Relaxed structures: amorphous Ti59Zr24Co17

A learned potential made each cell by melting and quenching, and DFT then relaxed it at 0 K.

A cell of the glass, with its volume free (Co16Ti57Zr23), relaxed in r2SCAN:
96
Lattice="11.8785 0 0 0 11.8785 0 0 0 11.8785" pbc="T T T"
Ti 6.866 5.433 0.032
Zr 4.549 7.642 0.091
Ti 8.791 2.758 0.163
Ti 0.386 10.258 0.403
Ti 3.385 10.531 0.358
Ti 1.646 0.782 0.762
Ti 6.869 0.881 1.123
Ti 7.599 7.647 1.248
Zr 9.85 0.211 1.272
Ti 0.3 5.528 1.341
Ti 5.514 3.317 1.412
Ti 10.723 7.752 1.373
Ti 1.766 7.954 1.39
Ti 9.415 5.186 1.507
Ti 3.086 5.363 1.534
Zr 11.514 2.873 1.758
Co 5.292 6.129 1.926
Ti 2.688 2.798 2
Ti 4.219 0.422 2.552
Zr 5.02 9.454 2.561
Zr 8.099 9.94 2.752
Zr 8.597 2.548 3.042
Zr 2.08 10.262 3.05
Ti 0.358 0.602 3.236
Zr 7.143 5.131 3.17
Ti 11.019 9.828 3.183
Co 5.646 2.195 3.416
Co 10.78 5.006 3.479
Ti 3.459 7.23 3.62
Ti 1.383 4.543 3.846
Ti 0.459 7.264 3.859
Ti 6.422 7.67 4.114
Ti 6.706 0.299 4.181
Ti 9.706 0.271 4.244
Zr 4.301 4.371 4.227
Zr 9.364 7.188 4.19
Ti 2.551 1.854 4.506
Ti 11.487 2.519 5.073
Ti 4.496 10.44 5.13
Co 6.848 9.789 5.285
Ti 9.233 4.244 5.421
Co 2.4 11.524 5.445
Ti 6.639 2.916 5.519
Ti 0.094 10.934 5.462
Ti 2.12 8.838 5.571
Ti 9.211 10.012 5.627
Co 8.888 1.894 5.853
Ti 6.5 5.579 5.936
Ti 2.391 6.15 5.868
Ti 11.669 5.394 6.061
Ti 4.655 7.737 6.078
Co 1.853 3.506 6.171
Zr 4.492 1.2 6.515
Zr 10.952 8.106 6.686
Ti 7.813 7.837 6.823
Zr 7.35 0.1 7.038
Ti 1.376 1.254 7.134
Zr 4.21 4.358 7.331
Zr 10.411 0.537 7.603
Ti 10.894 3.285 7.616
Ti 5.807 9.668 7.674
Ti 3.213 10.487 7.726
Ti 8.003 2.903 8.013
Ti 9.338 5.529 7.952
Ti 1.527 7.61 8.06
Ti 0.538 10.292 8.079
Co 5.649 2.389 8.459
Ti 1.482 4.519 8.461
Co 11.563 6.085 8.49
Ti 9.282 9.889 8.554
Zr 6.681 5.522 8.788
Zr 4.267 7.261 8.818
Co 9.187 7.664 8.924
Ti 3.331 2.362 9.083
Co 0.567 2.369 9.278
Ti 5.259 0.135 9.403
Co 7.106 10.472 9.446
Co 9.639 2.493 9.582
Zr 1.968 0.051 9.938
Co 4.478 9.81 9.866
Ti 11.428 8.223 9.999
Ti 7.031 8.138 10.073
Co 11.142 10.674 10.117
Ti 8.388 0.45 10.23
Ti 2.162 9.137 10.224
Co 8.429 4.505 10.394
Zr 11.08 4.455 10.548
Ti 11.153 1.135 10.75
Ti 6.567 2.65 10.653
Zr 4.358 4.571 10.741
Zr 1.781 6.373 10.796
Ti 9.273 6.673 11.035
Ti 1.785 3.232 11.249
Zr 9.232 9.613 11.502
Ti 4.216 1.467 11.676
Zr 6.244 10.316 11.839

A cell of the glass, with its volume free (Co18Ti61Zr25), relaxed in r2SCAN:
104
Lattice="12.1759 0 0 0 12.1759 0 0 0 12.1759" pbc="T T T"
Ti 6.822 5.644 0.138
Ti 11.846 6.515 0.088
Ti 2.13 8.263 0.074
Zr 11.622 1.551 0.291
Ti 10.404 4.106 0.318
Co 4.221 0.38 0.475
Ti 8.79 1.439 0.601
Co 9.265 6.101 0.828
Ti 7.999 8.105 0.833
Co 0.117 9.287 0.777
Ti 5.072 8.22 0.869
Co 6.219 3.456 0.977
Ti 8.89 10.919 0.991
Ti 4.102 2.672 1.241
Ti 3.864 5.53 1.249
Ti 0.984 4.411 1.312
Ti 2.013 0.819 1.586
Ti 4.294 10.671 1.819
Ti 11.447 11.262 1.858
Ti 10.584 8.292 2.055
Zr 6.426 0.756 2.314
Co 3.318 7.771 2.316
Zr 8.287 3.791 2.399
Ti 1.863 10.046 2.523
Ti 10.811 5.482 2.616
Zr 1.032 7.059 2.665
Ti 6.825 9.641 2.677
Ti 5.975 6.427 2.764
Ti 11.195 2.72 2.88
Ti 9.361 0.556 3.102
Zr 2.152 2.997 3.378
Ti 3.688 0.658 3.652
Ti 9.372 10.032 3.697
Zr 5.382 3.61 3.754
Zr 8.458 7.061 3.843
Ti 4.591 8.646 4.009
Zr 0.559 0.477 4.187
Zr 3.251 5.773 4.178
Co 4.909 10.927 4.3
Zr 12.019 9.646 4.398
Ti 0.272 4.487 4.848
Co 7.308 4.959 4.771
Co 10.034 1.925 4.85
Ti 7.591 2.174 4.865
Co 2.066 8.228 4.885
Zr 7.307 11.542 4.996
Zr 11.267 6.959 5.248
Ti 2.61 10.493 5.328
Zr 9.602 4.286 5.355
Ti 5.581 6.218 5.735
Ti 5.085 1.308 5.91
Zr 6.891 8.725 6.009
Zr 10.268 11.8 5.976
Zr 3.027 3.486 6.18
Ti 9.7 8.952 6.409
Ti 3.759 8.123 6.643
Ti 2.291 0.68 6.698
Zr 11.905 2.263 6.726
Ti 1.62 6.168 6.706
Ti 6.272 3.817 6.767
Ti 5.03 10.731 6.804
Ti 8.409 6.299 6.991
Co 0.495 11.336 7.146
Ti 0.834 8.967 7.228
Co 6.825 0.868 7.339
Ti 8.955 1.876 7.34
Ti 11.206 5.033 7.622
Ti 7.937 10.972 7.881
Co 5.756 7.314 7.995
Co 8.861 4.158 8.218
Co 10.812 7.81 8.153
Zr 3.857 5.523 8.34
Co 10.523 0.507 8.409
Ti 4.06 2.159 8.373
Ti 2.896 10.898 8.526
Ti 10.674 10.288 8.617
Ti 1.496 3.749 8.795
Ti 8.44 8.252 8.82
Ti 6.869 2.575 9.04
Ti 6.835 5.58 9.246
Ti 3.023 8.273 9.265
Ti 5.728 9.267 9.256
Ti 5.626 12.014 9.27
Zr 0.664 0.706 9.363
Zr 0.449 6.712 9.41
Zr 10.512 2.842 9.735
Ti 0.796 9.629 10.019
Ti 8.505 0.449 10.091
Zr 9.557 5.85 10.223
Co 8.285 10.221 10.152
Ti 3.288 0.793 10.543
Zr 4.799 3.949 10.743
Ti 4.904 6.911 10.722
Co 0.193 4.406 10.752
Co 7.24 7.756 10.811
Ti 2.374 5.627 11.149
Ti 3.735 10.273 11.095
Ti 10.842 11.469 11.088
Zr 10.258 8.738 11.218
Ti 8.01 3.489 11.28
Ti 6.093 1.484 11.549
Ti 1.946 2.848 11.541
Zr 6.496 10.632 11.896
Ti 1.298 11.309 12.007

A cell of the glass, with its volume free (Co16Ti57Zr23), relaxed in r2SCAN:
96
Lattice="11.8682 0 0 0 11.8682 0 0 0 11.8682" pbc="T T T"
Ti 1.946 8.996 0.231
Zr 0.447 4.118 0.795
Ti 2.777 6.237 0.835
Zr 2.724 0.142 0.986
Ti 3.412 3.301 1.093
Ti 9.283 3.591 1.264
Ti 9.372 11.148 1.272
Ti 6.211 11.73 1.317
Ti 0.051 7.024 1.406
Co 4.583 7.56 1.416
Ti 6.394 2.783 1.583
Ti 11.768 9.933 1.643
Zr 6.939 8.464 1.823
Zr 11.739 1.21 1.947
Zr 6.525 5.473 2.206
Ti 9.528 5.928 2.307
Co 4.299 1.229 2.525
Co 3.806 5.162 2.632
Ti 9.679 8.646 2.833
Ti 8.773 1.435 2.921
Ti 2.281 8.115 2.971
Zr 4.587 10.159 3.086
Ti 1.378 5.36 3.32
Ti 1.711 11.192 3.414
Co 11.864 8.183 3.541
Zr 2.247 2.511 3.688
Ti 10.895 3.303 3.793
Ti 4.795 7.178 3.798
Ti 10.47 11.13 3.881
Ti 5.994 1.086 3.952
Ti 4.927 3.597 3.973
Zr 7.718 10.684 3.991
Zr 8.171 3.864 4.386
Ti 7.862 6.918 4.424
Zr 10.736 6.162 4.833
Zr 0.182 1.097 5.38
Ti 3.403 5.421 5.383
Zr 3.482 0.358 5.536
Ti 6.177 8.899 5.498
Ti 3.432 9.076 5.512
Zr 0.621 9.71 5.534
Ti 8.946 1.054 5.683
Ti 1.428 6.981 5.667
Ti 9.274 8.842 5.708
Ti 1.013 4.134 5.877
Co 5.624 11.19 5.86
Zr 6.265 5.042 6.194
Ti 6.511 1.711 6.552
Ti 4.04 3.102 6.662
Zr 10.357 3.376 6.946
Ti 8.846 6.093 7.036
Ti 4.72 7.207 7.166
Zr 10.542 11.051 7.32
Co 7.96 3.51 7.436
Co 7.28 7.789 7.432
Ti 11.202 7.913 7.4
Zr 7.553 10.709 7.415
Co 11.631 5.65 7.731
Ti 1.761 2.069 7.81
Ti 2.328 5.338 8.036
Ti 2.096 8.232 7.961
Ti 1.628 11.166 8.006
Zr 4.576 9.846 8.183
Ti 4.406 0.988 8.251
Co 4.692 5.037 8.274
Co 9.329 8.809 8.527
Ti 8.564 1.376 8.655
Ti 11.395 1.226 8.972
Ti 6.268 3.089 9.103
Ti 6.819 5.951 9.095
Ti 0.208 3.989 9.492
Ti 9.907 6.648 9.473
Ti 11.767 9.374 9.641
Ti 3.53 3.345 9.685
Ti 9.093 4.04 9.689
Ti 7.229 8.644 9.904
Co 2.336 9.362 9.928
Zr 3.958 7.105 10.043
Zr 6.368 11.585 10
Ti 9.351 11.009 10.143
Ti 3.119 11.633 10.182
Zr 0.826 6.721 10.297
Ti 1.502 1.952 10.829
Co 2.381 4.776 10.908
Ti 0.284 11.417 11.13
Ti 10.629 2.13 11.257
Co 7.323 3.654 11.268
Ti 5.031 1.761 11.396
Ti 5.254 4.814 11.408
Co 6.144 7.088 11.423
Co 10.509 5.433 11.488
Ti 7.999 1.382 11.635
Ti 8.166 5.892 11.647
Zr 9.813 8.465 11.739
Zr 4.755 9.558 11.762
Co 7.648 10.212 11.77

A cell of the glass, with its volume free (Co18Ti61Zr25), relaxed in r2SCAN:
104
Lattice="12.1767 0 0 0 12.1767 0 0 0 12.1767" pbc="T T T"
Ti 7.735 8.278 0.166
Zr 8.492 3.887 0.396
Co 12.162 8.16 0.351
Ti 4.623 10.813 0.445
Zr 7.052 0.94 0.844
Ti 11.05 3.121 0.819
Zr 1.905 3.021 1.077
Co 6.955 10.537 1.055
Ti 0.245 5.831 1.151
Ti 5.059 3.814 1.373
Ti 2.033 8.384 1.432
Ti 0 0.714 1.508
Ti 3.092 5.747 1.511
Zr 9.644 11.325 1.591
Ti 10.242 8.163 1.849
Ti 4.208 1.191 1.887
Zr 5.198 8.351 1.979
Co 9.604 1.824 2.404
Zr 7.583 6.417 2.405
Ti 0.039 10.181 2.407
Ti 2.819 10.814 2.38
Co 5.173 5.793 2.774
Zr 7.451 3.34 2.998
Zr 10.349 5.102 3.1
Ti 5.519 11.406 3.104
Zr 7.77 9.536 3.318
Ti 1.228 4.914 3.41
Ti 11.781 2.67 3.459
Ti 0.128 7.443 3.565
Zr 1.82 1.034 3.652
Ti 8.096 0.376 3.826
Ti 3.602 3.568 3.81
Zr 3.276 7.032 4.126
Co 4.441 9.626 4.105
Co 9.321 7.52 4.173
Ti 10.547 9.492 4.443
Zr 11.162 0.075 4.629
Ti 5.739 1.849 4.736
Zr 1.398 9.848 4.835
Ti 5.626 5.002 4.884
Ti 6.138 7.729 4.935
Ti 9.548 2.627 5.04
Ti 8.424 5.509 5.047
Zr 3.716 0.021 5.438
Co 7.398 3.345 5.687
Co 2.873 4.792 5.678
Co 9.02 11.353 5.736
Zr 6.379 10.794 5.841
Zr 0.098 4.724 5.887
Co 11.847 2.184 5.97
Ti 2.037 2.503 6.113
Ti 1.365 7.302 6.216
Ti 8.414 8.699 6.209
Ti 3.738 9.212 6.277
Zr 10.574 7.181 6.609
Ti 7.826 1.055 6.723
Ti 4.555 3.367 6.827
Ti 4.076 6.477 6.806
Zr 1.26 12.031 6.972
Zr 7.223 6.076 7.337
Zr 11.251 10.059 7.295
Zr 9.805 4.112 7.53
Ti 5.343 0.749 7.846
Ti 6.094 8.799 7.981
Zr 10.439 0.964 8.102
Ti 7.043 3.28 8.08
Ti 8.617 10.911 8.112
Ti 1.563 9.158 8.245
Ti 0.313 2.784 8.398
Zr 2.435 4.634 8.53
Ti 0.139 6.289 8.603
Ti 3.822 10.655 8.738
Ti 2.802 1.224 8.991
Co 6.523 11.131 8.983
Ti 3.628 7.716 9.146
Ti 5.183 5.201 9.166
Co 10.093 6.009 9.168
Co 4.613 2.82 9.389
Zr 8.64 8.261 9.44
Ti 0.496 11.395 9.546
Ti 7.899 1.221 9.656
Co 6.177 7.185 9.903
Ti 8.009 5.258 9.954
Ti 11.556 8.693 10.075
Co 10.284 11.04 10.072
Ti 9.926 3.245 10.185
Ti 5.242 0.258 10.537
Co 2.234 2.776 10.552
Ti 5.681 9.35 10.634
Ti 0.278 4.427 10.702
Ti 0.255 1.596 10.995
Ti 6.19 3.123 11.048
Ti 2.417 9.592 11.018
Ti 8.01 10.897 11.03
Ti 1.53 6.917 11.088
Ti 3.58 4.606 11.278
Ti 9.859 0.87 11.543
Zr 10.18 6.336 11.662
Co 4.079 1.91 11.824
Ti 4.026 7.441 11.753
Co 9.838 9.185 11.838
Ti 6.198 5.855 12.012
Ti 11.99 10.668 12.008
Ti 2.295 0.116 12.087

A cell of the glass, with its volume free (Co16Ti57Zr23), relaxed in r2SCAN:
96
Lattice="11.8843 0 0 0 11.8843 0 0 0 11.8843" pbc="T T T"
Ti 2.437 11.61 0.224
Ti 8.681 4.661 0.301
Ti 1.239 6.971 0.324
Ti 3.991 8.129 0.304
Co 6.195 9.089 0.255
Ti 6.415 2.8 0.518
Ti 8.959 10.635 0.586
Ti 6.393 11.799 0.789
Ti 1.342 2.064 1.14
Co 3.31 5.996 1.081
Ti 10.564 6.267 1.134
Ti 4.092 1.42 1.425
Ti 10.599 3.014 1.389
Zr 1.139 9.686 1.759
Co 8.438 1.604 1.867
Ti 4.139 10.251 1.959
Zr 11.134 0.202 2.107
Ti 1.608 4.799 2.22
Ti 7.95 6.895 2.3
Ti 7.019 9.527 2.304
Zr 5.137 4.562 2.427
Co 0.174 7.387 2.613
Ti 5.182 7.64 2.792
Zr 10.102 9.145 2.825
Co 3.04 2.99 2.919
Ti 6.213 1.701 3.018
Ti 7.956 4.087 3.056
Ti 2.495 7.519 3.055
Ti 2.3 0.046 3.413
Ti 8.405 11.498 3.357
Zr 10.828 4.723 3.549
Ti 0.878 2.491 3.828
Ti 9.775 2.092 3.962
Co 3.076 9.794 4.035
Zr 5.495 11.016 4.499
Zr 3.574 5.113 4.624
Zr 9.639 6.996 4.794
Ti 3.888 1.868 4.944
Co 6.135 3.639 4.879
Ti 7.629 9.049 4.942
Zr 0.641 9.505 4.893
Zr 6.738 6.008 5.129
Ti 10.584 11.678 5.076
Zr 0.775 6.301 5.242
Co 8.772 3.83 5.3
Co 9.978 9.41 5.549
Zr 7.191 1.552 5.567
Zr 4.227 8.184 5.615
Co 11.372 3.005 5.72
Ti 1.013 0.921 6.144
Ti 1.767 3.71 6.347
Ti 3.191 10.859 6.313
Ti 4.803 3.697 6.858
Ti 9.717 1.944 7.014
Zr 10.169 5.037 7.027
Zr 8.456 11.035 7.066
Co 2.911 1.673 7.211
Ti 2.903 6.03 7.242
Ti 5.992 9.829 7.345
Ti 7.497 4.026 7.395
Ti 11.104 7.906 7.356
Zr 8.102 7.785 7.505
Ti 11.59 10.741 7.463
Ti 1.673 8.718 7.573
Zr 5.09 0.702 7.826
Ti 5.566 6.418 7.851
Ti 0.705 5.25 8.444
Ti 3.88 8.929 8.587
Zr 0.242 2.251 8.72
Ti 7.572 1.667 8.975
Ti 2.822 3.31 9.038
Zr 2.153 11.729 8.991
Ti 9.991 0.28 9.23
Co 11.855 9.538 9.433
Ti 5.569 4.14 9.528
Ti 9.607 9.289 9.504
Ti 8.01 5.816 9.564
Ti 9.826 3.494 9.683
Co 1.038 7.295 9.677
Ti 6.082 8.098 9.942
Zr 3.345 6.21 10.065
Ti 10.711 6.631 10.137
Zr 7.339 10.843 10.054
Co 7.582 3.61 10.434
Ti 4.79 1.568 10.524
Ti 4.558 10.674 10.628
Ti 1.952 9.318 10.723
Co 2.214 1.725 10.907
Ti 11.738 11.484 11.091
Zr 0.66 4.317 11.206
Co 11.315 1.931 11.296
Ti 8.905 1.39 11.542
Ti 8.42 7.879 11.593
Ti 3.649 3.767 11.801
Ti 11.076 8.758 11.804
Zr 6.098 5.968 11.855

A cell of the glass, with its volume free (Co18Ti61Zr25), relaxed in r2SCAN:
104
Lattice="12.1772 0 0 0 12.1772 0 0 0 12.1772" pbc="T T T"
Ti 8.411 8.443 0.33
Co 0.609 12.171 0.458
Ti 10.605 1.6 0.702
Ti 8.574 3.497 0.744
Ti 10.718 10.805 0.847
Zr 1.013 9.373 0.942
Co 4.421 6.757 1.194
Ti 3.527 4.277 1.406
Zr 5.693 2.046 1.453
Ti 8.202 0.682 1.553
Ti 0.984 2.225 1.579
Zr 11.235 4.667 1.775
Zr 1.521 6.568 1.763
Zr 3.226 12.106 1.787
Zr 6.473 4.997 1.89
Ti 5.993 11.037 1.881
Ti 3.59 9.057 2.015
Co 8.391 6.777 2.054
Zr 10.701 7.892 2.244
Zr 6.268 8.098 2.609
Ti 8.616 10.19 2.628
Co 2.991 2.327 2.839
Co 10.247 2.742 2.903
Ti 0.735 11.646 2.96
Ti 10.333 0.441 3.279
Ti 3.925 6.293 3.43
Co 11.031 10.267 3.374
Ti 1.683 4.28 3.57
Zr 7.791 2.826 3.832
Ti 9.337 5.406 3.82
Co 7.757 0.246 3.867
Ti 4.77 3.711 3.853
Ti 1.156 8.954 3.909
Zr 5.251 0.986 4.384
Ti 0.082 2.26 4.392
Ti 11.979 6.4 4.428
Ti 3.84 10.406 4.384
Ti 6.545 10.46 4.526
Ti 2.489 0.876 4.724
Zr 6.692 5.613 4.845
Zr 8.479 8.119 4.909
Co 3.051 8.197 4.929
Co 10.788 4.069 5.048
Co 2.03 6.016 5.121
Co 5.508 8.195 5.175
Ti 11.107 9.089 5.497
Ti 9.04 11.019 5.453
Ti 11.763 12.03 5.581
Ti 9.688 1.717 5.668
Ti 3.077 3.648 6.028
Ti 4.311 6.242 6.162
Ti 1.817 10.641 6.219
Ti 0.47 4.503 6.408
Ti 6.235 3.258 6.524
Ti 7.256 0.741 6.63
Ti 1.085 7.79 6.614
Ti 10.501 6.712 6.767
Ti 1.686 1.201 7.003
Co 4.206 1.93 6.953
Zr 4.512 11.663 6.99
Zr 9.026 4.261 7.067
Ti 3.751 8.844 7.074
Ti 6.552 9.556 7.078
Zr 7.07 6.748 7.617
Ti 9.844 0.003 7.709
Ti 9.131 9.131 7.759
Zr 11.264 2.41 8.042
Ti 11.867 10.234 8.003
Ti 2.461 5.875 8.079
Ti 4.862 4.611 8.323
Co 8.413 1.881 8.476
Co 2.274 10.483 8.606
Co 0.412 0.221 8.728
Co 11.431 7.978 8.665
Zr 2.023 3.26 8.937
Ti 11.979 5.477 8.999
Zr 5.486 1.913 9.201
Zr 7.363 11.438 9.181
Ti 4.539 7.166 9.276
Ti 2.973 0.33 9.41
Ti 9.4 6.761 9.439
Ti 1.727 8.421 9.452
Ti 4.564 9.925 9.478
Zr 7.505 4.358 9.848
Ti 7.325 8.628 9.887
Co 1.785 6.053 10.32
Zr 10.176 0.106 10.437
Ti 10.186 9.312 10.458
Ti 0.472 10.752 10.601
Ti 0.524 1.529 10.801
Zr 10.423 3.611 10.793
Ti 3.843 4.873 10.874
Ti 7.74 1.674 11.034
Ti 5.39 12.118 11.428
Co 5.819 3.314 11.507
Zr 6.239 6.478 11.535
Zr 11.904 7.114 11.484
Ti 3.058 10.607 11.527
Zr 3.234 2.057 11.666
Ti 1.139 4.264 11.728
Ti 3.142 7.701 11.71
Ti 7.992 10.91 11.933
Ti 5.525 9.313 12.023
Ti 9.275 5.992 12.084
